Relaxed crystal structures

Ca4NF5 (Immm), relaxed in HSE06:
{"group": "Immm", "cell": {"a": 3.567, "b": 6.46, "c": 13.137}, "sites": [["Ca", "4g", 0, 0.2555, 0], ["Ca", "4i", 0, 0, 0.3118], ["N", "2c", 0.5, 0.5, 0], ["F", "2b", 0, 0.5, 0.5], ["F", "8l", 0, 0.2659, 0.1746]]}

Ca3BeON2 (P4/mmm), relaxed in HSE06:
{"group": "P4/mmm", "cell": {"a": 3.503, "c": 8.115}, "sites": [["Ca", "1a", 0, 0, 0], ["Ca", "2h", 0.5, 0.5, 0.2823], ["Be", "1b", 0, 0, 0.5], ["O", "1c", 0.5, 0.5, 0], ["N", "2g", 0, 0, 0.3112]]}

Ca3GaN3 (P63/m), relaxed in HSE06:
{"group": "P6_3/m", "cell": {"a": 7.157, "c": 5.057}, "sites": [["Ca", "6h", 0.3506, 0.0683, 0.25], ["Ga", "2c", "1/3", "2/3", 0.25], ["N", "6h", 0.0834, 0.6933, 0.25]]}

Sr2Ca2NF5 (Immm), relaxed in HSE06:
{"group": "Immm", "cell": {"a": 3.645, "b": 6.676, "c": 13.662}, "sites": [["Ca", "4g", 0, 0.2581, 0], ["Sr", "4i", 0, 0, 0.3091], ["N", "2c", 0.5, 0.5, 0], ["F", "2b", 0, 0.5, 0.5], ["F", "8l", 0, 0.2554, 0.1697]]}
